Relaxed crystal structures

VWO4 (Pbcn), relaxed in HSE06:
{"group": "Pbcn", "cell": {"a": 4.498, "b": 11.75, "c": 4.844}, "sites": [["V", "4c", 0, 0.0629, 0.25], ["W", "4c", 0, 0.3251, 0.25], ["O", "8d", 0.2381, 0.1964, 0.062], ["O", "8d", 0.2606, 0.0699, 0.5916]]}
